Relaxed structures from a DFT study of the reaction O-SiH2(NHtBu)* + H2O → O-SiH2(OH)* + tBuNH2 (co-reactant's ligand exchange; following O-H* + SiH2(NHtBu)2 → O-SiH2(NHtBu)* + tBuNH2; the grafted Si is bonded to one O of the surface) on amorphous InGaZnO4 with 6.9 OH per nm²

They can include metastable forms and reference structures, such as a clean host or a free molecule. Learned potentials proposed many of the starting structures, and made any amorphous part.

A slab (Ga12H16In12O56SiZn12), relaxed in r2SCAN+rVV10 with the first 49 atoms held:
109
Lattice="10.829 0 0 0.3179 10.7511 0 0 0 27.5" pbc="T T F"
H 6.159 1.301 6.038
H 9.985 6.903 6
O 6.706 1.677 6.732
H 1.832 8.44 6.737
O 10.09 6.826 6.95
O 8.868 9.608 7.05
H 6.772 5.285 7.134
O 2.513 8.651 7.381
H 3.297 10.146 7.561
Zn 3.717 7.121 7.902
Zn 6.086 3.032 8.03
O 6.423 4.947 7.963
O 2.601 5.678 8.016
In 7.698 0.346 8.124
Zn 0.766 6.134 8.088
Ga 9.493 8.29 8.071
O 3.888 10.652 8.162
O 5.386 7.717 8.442
O 4.489 2.702 9.114
O 0.259 7.92 9.051
O 1.716 3.176 9.243
Zn 1.709 9.127 9.236
Ga 4.83 9.322 9.173
O 7.258 2.042 9.269
In 2.622 1.39 9.402
H 9.552 5.044 9.396
O 10.501 5.272 9.447
O 8.415 7.617 9.45
O 6.345 10.305 9.376
In 3.377 4.463 9.578
In 6.727 6.307 9.645
O 9.246 10.39 9.787
O 0.994 0.127 9.881
O 3.435 8.628 10.243
In 5.629 1.426 10.6
O 8.09 4.944 10.619
O 4.987 5.459 10.582
Ga 10.218 0.599 10.681
O 9.913 2.411 10.734
Zn 8.079 2.971 10.749
In 10.23 7.105 10.838
In 7.68 9.351 10.783
In 0.573 3.853 10.89
O 3.678 0.929 11.12
O 2.184 5.177 11.183
Zn 4.381 7.154 11.381
O 6.286 7.765 11.385
O 6.467 2.804 11.964
Zn 2.419 8.978 11.968
O 0.559 8.509 11.882
O 6.58 0.075 11.961
O 1.55 2.358 12.117
O 10.393 5.531 12.207
Zn 5.668 4.578 12.294
Ga 8.674 4.975 12.441
O 9.976 0.345 12.525
O 8.759 8.322 12.466
Ga 2.904 1.179 12.87
O 3.305 7.307 12.902
Ga 7.1 7.549 13.081
Ga 10.278 9.34 13.095
O 8.901 3.285 13.192
O 7.177 5.722 13.216
In 2.307 5.421 13.276
O 3.063 10.093 13.334
In 10.767 2.182 13.443
In 6.571 1.29 13.569
O 4.262 4.594 13.663
O 4.47 1.638 13.874
O 6.014 8.497 14.217
Zn 4.098 8.582 14.167
O 1.641 1.324 14.456
O 0.98 4.056 14.519
Ga 4.734 3.227 14.766
O 1.269 6.602 14.768
O 10.812 9.603 14.842
O 7.542 0.047 14.939
O 6.609 2.942 15.027
Ga 8.412 3.357 15.003
H 1.806 7.312 15.194
Zn 1.902 10.286 15.208
O 9.768 2.139 15.454
O 9.126 4.963 15.48
Ga 7.066 9.263 15.533
O 8.332 7.943 15.604
Zn 9.291 0.326 15.731
Ga 0.21 5.36 15.724
O 2.842 8.623 15.686
In 1.505 2.564 16.091
O 3.627 3.125 16.271
Zn 10.268 8.426 16.283
Ga 8.489 6.357 16.52
H 3.238 8.412 16.542
H 3.785 3.834 16.912
O 1.41 0.676 17.008
O 10.298 6.663 16.962
O 6.207 9.553 17.12
O 0.962 4.292 17.162
H 5.85 10.441 17.208
O 4.875 7.345 17.372
H 5.318 8.236 17.395
O 9.955 10.065 17.368
H 0.657 0.431 17.563
O 7.171 5.858 17.606
H 4.832 4.92 17.831
H 0.527 4.376 18.015
H 9.251 10.004 18.021
Si 5.666 6.127 18.116
H 5.703 6.335 19.585

A slab (Ga12H16In12O56SiZn12), relaxed in r2SCAN+rVV10 with the first 49 atoms held:
109
Lattice="10.829 0 0 0.3179 10.7511 0 0 0 27.5" pbc="T T F"
H 6.159 1.301 6.038
H 9.985 6.903 6
O 6.706 1.677 6.732
H 1.832 8.44 6.737
O 10.09 6.826 6.95
O 8.868 9.608 7.05
H 6.772 5.285 7.134
O 2.513 8.651 7.381
H 3.297 10.146 7.561
Zn 3.717 7.121 7.902
Zn 6.086 3.032 8.03
O 6.423 4.947 7.963
O 2.601 5.678 8.016
In 7.698 0.346 8.124
Zn 0.766 6.134 8.088
Ga 9.493 8.29 8.071
O 3.888 10.652 8.162
O 5.386 7.717 8.442
O 4.489 2.702 9.114
O 0.259 7.92 9.051
O 1.716 3.176 9.243
Zn 1.709 9.127 9.236
Ga 4.83 9.322 9.173
O 7.258 2.042 9.269
In 2.622 1.39 9.402
H 9.552 5.044 9.396
O 10.501 5.272 9.447
O 8.415 7.617 9.45
O 6.345 10.305 9.376
In 3.377 4.463 9.578
In 6.727 6.307 9.645
O 9.246 10.39 9.787
O 0.994 0.127 9.881
O 3.435 8.628 10.243
In 5.629 1.426 10.6
O 8.09 4.944 10.619
O 4.987 5.459 10.582
Ga 10.218 0.599 10.681
O 9.913 2.411 10.734
Zn 8.079 2.971 10.749
In 10.23 7.105 10.838
In 7.68 9.351 10.783
In 0.573 3.853 10.89
O 3.678 0.929 11.12
O 2.184 5.177 11.183
Zn 4.381 7.154 11.381
O 6.286 7.765 11.385
O 6.467 2.804 11.964
Zn 2.419 8.978 11.968
O 0.56 8.506 11.885
O 6.582 0.073 11.978
O 1.537 2.359 12.12
O 10.405 5.543 12.211
Zn 5.679 4.572 12.281
Ga 8.686 4.979 12.435
O 9.969 0.34 12.527
O 8.76 8.318 12.475
Ga 2.895 1.199 12.867
O 3.298 7.322 12.9
Ga 7.102 7.532 13.063
Ga 10.284 9.338 13.097
O 8.913 3.299 13.182
O 7.189 5.712 13.213
In 2.312 5.427 13.276
O 3.051 10.113 13.319
In 10.758 2.179 13.46
In 6.532 1.261 13.607
O 4.266 4.613 13.632
O 4.447 1.666 13.887
Zn 4.101 8.63 14.133
O 6.006 8.426 14.206
O 1.63 1.326 14.457
O 0.986 4.063 14.52
Ga 4.742 3.269 14.761
O 1.345 6.59 14.841
O 10.792 9.595 14.854
O 6.608 2.953 15.006
Ga 8.405 3.375 14.988
O 7.405 0.016 15.073
Zn 1.894 10.282 15.201
H 1.868 7.27 15.311
O 9.709 2.108 15.428
O 9.132 4.98 15.473
Ga 6.92 9.206 15.613
Zn 9.207 0.306 15.732
Ga 0.221 5.351 15.74
O 8.277 7.983 15.798
O 2.968 8.696 15.758
In 1.591 2.571 16.09
O 3.647 3.253 16.272
Zn 10.247 8.444 16.327
H 4.406 6.633 16.53
H 3.553 8.928 16.497
Ga 8.511 6.339 16.579
H 3.711 4.135 16.686
O 4.659 5.781 16.904
O 5.62 9.268 16.887
O 1.48 0.684 17.011
O 10.324 6.664 16.969
O 0.941 4.258 17.165
O 10.026 10.112 17.381
H 0.697 0.452 17.531
H 5.652 10.046 17.451
O 7.279 5.716 17.704
H 0.521 4.327 18.026
H 9.404 10.072 18.112
Si 5.742 5.778 18.167
H 5.417 4.516 18.871
H 5.478 6.963 19.016

A slab (Ga12H16In12O56SiZn12), relaxed in r2SCAN+rVV10 with the first 49 atoms held:
109
Lattice="10.829 0 0 0.3179 10.7511 0 0 0 27.5" pbc="T T F"
H 6.159 1.301 6.038
H 9.985 6.903 6
O 6.706 1.677 6.732
H 1.832 8.44 6.737
O 10.09 6.826 6.95
O 8.868 9.608 7.05
H 6.772 5.285 7.134
O 2.513 8.651 7.381
H 3.297 10.146 7.561
Zn 3.717 7.121 7.902
Zn 6.086 3.032 8.03
O 6.423 4.947 7.963
O 2.601 5.678 8.016
In 7.698 0.346 8.124
Zn 0.766 6.134 8.088
Ga 9.493 8.29 8.071
O 3.888 10.652 8.162
O 5.386 7.717 8.442
O 4.489 2.702 9.114
O 0.259 7.92 9.051
O 1.716 3.176 9.243
Zn 1.709 9.127 9.236
Ga 4.83 9.322 9.173
O 7.258 2.042 9.269
In 2.622 1.39 9.402
H 9.552 5.044 9.396
O 10.501 5.272 9.447
O 8.415 7.617 9.45
O 6.345 10.305 9.376
In 3.377 4.463 9.578
In 6.727 6.307 9.645
O 9.246 10.39 9.787
O 0.994 0.127 9.881
O 3.435 8.628 10.243
In 5.629 1.426 10.6
O 8.09 4.944 10.619
O 4.987 5.459 10.582
Ga 10.218 0.599 10.681
O 9.913 2.411 10.734
Zn 8.079 2.971 10.749
In 10.23 7.105 10.838
In 7.68 9.351 10.783
In 0.573 3.853 10.89
O 3.678 0.929 11.12
O 2.184 5.177 11.183
Zn 4.381 7.154 11.381
O 6.286 7.765 11.385
O 6.467 2.804 11.964
Zn 2.419 8.978 11.968
O 0.558 8.507 11.888
O 6.561 0.062 11.98
O 1.547 2.367 12.116
O 10.396 5.54 12.21
Zn 5.653 4.548 12.273
Ga 8.679 4.971 12.437
O 9.961 0.335 12.522
O 8.753 8.307 12.481
Ga 2.915 1.21 12.883
O 3.307 7.318 12.906
Ga 7.097 7.518 13.055
Ga 10.273 9.334 13.1
O 8.917 3.297 13.197
O 7.176 5.696 13.218
In 2.31 5.419 13.273
O 3.093 10.108 13.31
In 10.756 2.173 13.433
In 6.511 1.269 13.604
O 4.251 4.593 13.623
O 4.449 1.722 13.902
Zn 4.106 8.628 14.154
O 6.004 8.298 14.284
O 1.605 1.292 14.434
O 0.981 4.05 14.52
Ga 4.765 3.323 14.85
O 1.347 6.582 14.829
O 10.779 9.576 14.855
O 6.638 2.905 15.031
Ga 8.425 3.367 15.006
O 7.776 10.718 14.973
Zn 1.885 10.263 15.195
H 5.26 5.893 15.3
H 1.877 7.266 15.292
O 9.75 2.112 15.445
O 9.143 4.976 15.507
Ga 6.924 9.221 15.62
Zn 9.214 0.305 15.706
Ga 0.243 5.346 15.74
O 2.919 8.673 15.739
O 8.254 7.996 15.936
O 5.247 5.269 16.04
In 1.485 2.517 16.081
O 3.593 3.035 16.3
Zn 10.244 8.457 16.357
H 3.468 8.847 16.516
Ga 8.558 6.33 16.641
O 5.608 9.578 16.819
H 3.676 3.75 16.942
O 1.403 0.638 17.006
O 10.366 6.666 16.983
H 5.541 10.52 17.005
O 0.966 4.25 17.172
O 10.005 10.135 17.386
H 0.608 0.387 17.5
Si 5.709 5.748 17.572
O 7.303 5.706 17.767
H 5.142 7.095 17.807
H 0.519 4.319 18.019
H 9.354 10.094 18.091
H 5.069 4.718 18.427
